Relaxed surfaces of AlGaAs2 (I-42d)

Miller indices refer to the conventional cell with roughly a = 5.6 Å, c = 11.3 Å. A slab's termination, or an adsorbate's site, needn't be the most stable one. Unless it was free, the lattice is the bulk crystal's, which may come from another functional.

A (110) slab (6 Al, 12 As and 6 Ga atoms), relaxed in r2SCAN:
24
Lattice="6.9488 0 0 -2.3184 6.5506 0 0 0 23.968" pbc="T T F"
As -0.063 2.5 6.742
As 2.264 5.77 6.743
Ga 6.69 0.187 7.428
Al 2.053 3.461 7.442
Ga -1.07 3.216 8.883
Al 1.248 6.482 8.87
As 3.561 2.39 9.001
As -1.072 5.674 8.998
As 0.063 2.409 10.945
As 2.379 5.687 10.936
Ga 2.389 3.222 11.024
Al -2.243 6.498 11.018
Al -1.084 3.223 12.95
Ga 1.23 6.498 12.944
As 3.539 2.412 13.032
As -1.096 5.684 13.023
As 0.088 2.399 14.97
As 2.402 5.665 14.967
Al 2.407 3.207 15.098
Ga -2.229 6.491 15.085
Al 3.212 0.186 16.526
Ga 5.53 3.462 16.54
As 3.423 2.495 17.225
As -1.222 5.775 17.225

A (102) slab (12 Al, 24 As and 12 Ga atoms), relaxed in r2SCAN:
48
Lattice="5.6724 0 0 0 16.0466 0 0 0 23.9697" pbc="T T F"
As 1.337 4.005 6.749
As 1.339 8.023 6.744
As 1.357 12.04 6.749
As 1.359 -0.001 6.755
Ga 2.519 2.01 7.441
Al 2.508 6.018 7.423
Al 2.509 10.023 7.432
Ga 2.521 14.039 7.45
Al 0.109 0.001 8.881
Ga 0.107 4.015 8.891
Ga 0.111 8.023 8.887
Al 0.114 12.031 8.873
As 4.362 2.007 9.011
As 4.352 6.018 8.994
As 4.361 10.028 8.99
As 4.371 14.039 9.008
As 1.497 0.002 10.94
As 1.499 8.022 10.949
As 1.494 12.036 10.937
Al 2.928 2.006 11.026
As 1.5 4.012 10.951
Al 2.927 6.018 11.019
Ga 2.927 10.03 11.016
Ga 2.927 14.041 11.024
Ga 0.091 0.002 12.946
Al 0.092 12.037 12.944
As 4.33 2.007 13.032
Ga 0.09 4.012 12.954
As 4.335 6.021 13.021
Al 0.091 8.025 12.951
As 4.337 10.031 13.019
As 4.333 14.041 13.029
As 1.535 0.003 14.962
As 1.525 4.015 14.98
As 1.515 8.025 14.975
As 1.526 12.036 14.959
Al 2.951 2.012 15.097
Ga 2.947 6.02 15.083
Ga 2.943 10.028 15.079
Al 2.945 14.042 15.089
Ga 5.357 0.004 16.519
Al 5.345 4.02 16.537
Al 5.344 8.025 16.546
Ga 5.355 12.033 16.529
As 4.193 2.003 17.22
As 4.175 6.02 17.226
As 4.174 10.038 17.22
As 4.195 14.044 17.215

A (211) slab (10 Al, 20 As and 10 Ga atoms), relaxed in r2SCAN with the first 14 atoms held:
40
Lattice="6.9488 0 0 0.0032 10.6131 0 0 0 26.0085" pbc="T T F"
As 4.636 9.856 10.993
Al 5.793 5.307 11.302
As 3.477 6.065 11.612
Al 4.634 1.517 11.921
As 2.318 2.274 12.231
Ga 3.478 8.339 12.54
As 1.161 9.097 12.85
Ga 2.318 4.549 13.159
As 0.002 5.307 13.468
Al 1.159 0.759 13.778
As 5.792 1.517 14.087
Al 0.003 7.581 14.397
As 4.636 8.339 14.707
Ga 5.793 3.791 15.016
As 4.435 0.795 7.054
As 3.305 7.544 7.665
Al 6.348 10.158 7.713
Ga 5.629 7.771 8.039
As 2.176 3.821 8.297
Ga 4.261 2.678 8.519
Al 3.451 9.78 8.696
As 1.203 0.044 9.216
Al 2.423 6.027 9.358
As 0.067 6.77 9.785
Ga 1.207 2.376 10.001
As 5.805 3.037 10.384
Ga 0.02 9.066 10.701
As 3.497 4.598 15.254
Ga 4.68 10.594 15.686
As 2.365 0.832 16.002
Al 3.52 6.783 16.335
As 1.136 7.642 16.648
Al 2.539 3.149 16.918
As 0.196 3.791 17.133
Ga 0.766 10.032 17.137
Ga 6.534 6.048 17.668
As 5.566 10.573 18.042
Al 5.51 2.397 18.172
As 4.367 6.183 18.643
As 3.712 3.77 19.021

A (101) slab (12 Al, 24 As and 12 Ga atoms), relaxed in r2SCAN:
48
Lattice="5.6724 0 0 0 12.6873 0 0 0 29.1616" pbc="T T F"
As 2.067 10.171 7.193
As 1.462 5.774 7.931
Ga 4.521 1.731 8.079
Ga 2.629 7.946 8.115
As 3.926 11.746 8.148
Al 0.157 10.276 8.873
Al 2.683 3.864 8.967
As 1.276 1.836 9.349
As 4.521 8.273 9.562
Al 0.181 6.26 10.004
Al 2.775 12.654 10.161
As 4.333 4.416 10.709
As 1.413 10.798 10.906
Ga 0.06 2.503 11.393
Ga 2.936 8.904 11.421
As 4.266 0.637 12.036
As 1.495 6.965 11.983
Ga 2.911 5.075 12.625
Ga 0.002 11.437 12.768
As 1.475 3.179 13.29
As 4.285 9.518 13.366
Al 0.052 7.602 13.888
Al 2.884 1.284 13.959
As 4.31 5.691 14.532
As 1.474 12.077 14.629
Al 0.048 3.797 15.203
Al 2.888 10.166 15.274
As 1.449 8.25 15.795
As 4.311 1.901 15.872
Ga 2.838 6.331 16.393
Ga 0.075 0.005 16.536
As 1.43 4.444 17.126
As 4.331 10.803 17.179
Ga 0.099 8.864 17.741
Ga 2.896 2.578 17.769
As 4.249 6.97 18.255
As 1.497 0.665 18.452
Al 5.611 5.114 19
Al 3.017 11.508 19.157
As 1.685 9.495 19.6
As 4.112 3.244 19.813
Al 5.519 1.217 20.195
Al 2.993 7.492 20.289
As 1.09 6.022 21.013
Ga 5.465 9.822 21.046
Ga 1.685 3.35 21.083
As 4.298 11.994 21.231
As 4.903 7.597 21.968
